Relaxed crystal structures

RbScS2 (P63/mmc), relaxed in r2SCAN:
{"group": "P6_3/mmc", "cell": {"a": 3.849, "c": 15.164}, "sites": [["Rb", "2c", "1/3", "2/3", 0.25], ["Sc", "2a", 0, 0, 0], ["S", "4f", "1/3", "2/3", 0.5917]]}
